Relaxed structures: CuPd(110) on Si-ended La2SiO5(010) (X1 oxyorthosilicate structure)

The metal film is strained to fit the substrate, and the learned potential PET-MAD placed it. DFT then relaxed the substrate's upper half and the film's two nearest planes, with the rest of the film rigid.

The strained film alone (20 Cu and 20 Pd atoms), relaxed in r2SCAN+rVV10:
40
Lattice="7.0313 0 0 -2.9526 8.806 0 0 0 33.4226" pbc="T T F"
Cu 2.547 0.252 21.517
Cu 4.76 2.001 21.522
Cu -0.053 3.755 21.53
Cu 2.174 5.529 21.517
Cu 4.393 7.282 21.513
Pd 0.139 1.128 21.574
Pd 2.356 2.898 21.573
Pd 4.576 4.651 21.574
Pd -0.232 6.415 21.569
Pd 1.995 8.169 21.568
Pd 3.589 1.193 23.642
Pd 5.809 2.958 23.644
Pd 1 4.717 23.643
Pd 3.221 6.48 23.641
Pd -1.588 8.24 23.637
Cu 5.986 0.333 23.674
Cu 1.178 2.095 23.675
Cu 3.398 3.857 23.677
Cu -1.411 5.619 23.673
Cu 0.809 7.378 23.673
Cu 2.67 0.081 25.783
Pd 0.266 0.961 25.783
Cu 4.892 1.842 25.783
Pd 2.488 2.723 25.783
Cu 0.083 3.603 25.783
Pd 4.71 4.484 25.783
Cu 2.305 5.364 25.783
Pd -0.1 6.245 25.783
Cu 4.527 7.126 25.783
Pd 2.122 8.006 25.783
Cu 6.186 0.081 27.881
Pd 3.781 0.961 27.88
Cu 1.376 1.842 27.881
Pd 6.003 2.723 27.88
Cu 3.598 3.603 27.881
Pd 1.194 4.484 27.88
Cu -1.211 5.364 27.881
Pd 3.416 6.245 27.88
Cu 1.011 7.126 27.881
Pd -1.394 8.006 27.88

The substrate's slab alone (16 La, 40 O and 8 Si atoms), relaxed in r2SCAN+rVV10:
64
Lattice="7.0313 0 0 -2.9526 8.806 0 0 0 33.4226" pbc="T T F"
O 0.144 1.628 5.527
O 2.552 3.244 5.532
La 0.231 4.058 5.5
O -1.67 5.213 5.526
La 2.354 1.111 5.811
O 1.194 8.275 6.487
La 3.935 4.529 7.015
O 1.504 5.578 7.096
La 5.957 1.136 7.429
O -0.82 3.433 7.473
Si 1.456 7.134 7.601
O 3.751 1.999 7.805
O 1.385 1.006 8.055
O 2.86 7.541 8.376
O 0.318 7.122 8.813
Si 2.566 1.809 8.922
La 0.106 4.657 9.191
O 4.874 5.478 9.228
O 2.184 3.332 9.354
La -1.948 7.829 9.542
O 6.316 0.836 10.131
O 2.873 0.88 10.206
La 1.556 7.848 10.911
O -1.085 3.371 11.02
La 3.622 4.504 10.999
O 1.389 5.478 11.103
Si 6.129 1.794 11.424
O 3.756 7.014 11.508
O -0.803 7.628 11.762
O 4.873 1.211 12.289
O 0.327 1.808 12.521
Si -2.057 7.032 12.609
O 2.737 3.406 12.946
La 0.471 4.35 12.976
O 5.164 5.468 13.023
La 2.561 1.004 13.056
O 1.094 7.897 13.86
O -2.345 7.958 13.886
La 6.09 1.167 14.703
O -0.768 3.549 14.776
La 3.973 4.194 14.817
O 1.836 5.488 14.815
O 1.428 1.227 15.206
Si 1.47 7.05 15.172
O 3.869 1.726 15.393
O 2.642 7.837 16.022
Si 2.507 1.7 16.305
O 0.277 6.893 16.306
La -1.99 7.525 16.281
O 4.854 5.231 16.797
O 2.46 3.217 16.881
La 0.273 4.44 16.915
O -0.345 1.969 17.07
O 2.379 0.584 17.51
O 2.036 5.598 18.441
La 1.66 7.945 18.45
O -2.672 8.008 18.465
La 3.776 4.278 18.614
Si -0.644 2.101 18.667
O -0.834 3.717 18.907
Si 1.484 0.193 18.97
O 5.031 1.357 19.087
O 0.753 1.575 19.453
O -0.296 8.275 19.747

The strained film alone (20 Cu and 20 Pd atoms), relaxed in r2SCAN+rVV10:
40
Lattice="7.0313 0 0 -2.9526 8.806 0 0 0 33.4226" pbc="T T F"
Pd 6.684 0.417 21.939
Cu 4.28 1.297 21.914
Pd 1.875 2.178 21.939
Cu -0.529 3.059 21.914
Pd 4.097 3.939 21.939
Cu 1.693 4.82 21.914
Pd -0.713 5.7 21.939
Cu 3.915 6.581 21.914
Pd 1.509 7.461 21.939
Cu -0.895 8.342 21.914
Pd 3.169 0.415 24.06
Cu 0.764 1.296 24.054
Pd 5.391 2.176 24.06
Cu 2.986 3.058 24.054
Pd 0.582 3.937 24.06
Cu 5.208 4.819 24.054
Pd 2.804 5.699 24.06
Cu 0.399 6.58 24.054
Pd -2.006 7.46 24.06
Cu 2.621 8.341 24.054
Pd 6.685 0.415 26.2
Cu 4.281 1.296 26.2
Pd 1.876 2.177 26.2
Cu -0.529 3.057 26.2
Pd 4.098 3.938 26.2
Cu 1.693 4.818 26.2
Pd -0.711 5.699 26.2
Cu 3.915 6.58 26.2
Pd 1.511 7.46 26.2
Cu -0.894 8.341 26.2
Pd 3.17 0.416 28.297
Cu 0.765 1.296 28.297
Pd 5.392 2.177 28.297
Cu 2.987 3.057 28.297
Pd 0.582 3.938 28.297
Cu 5.209 4.818 28.297
Pd 2.805 5.699 28.297
Cu 0.4 6.58 28.297
Pd -2.005 7.46 28.297
Cu 2.622 8.341 28.297
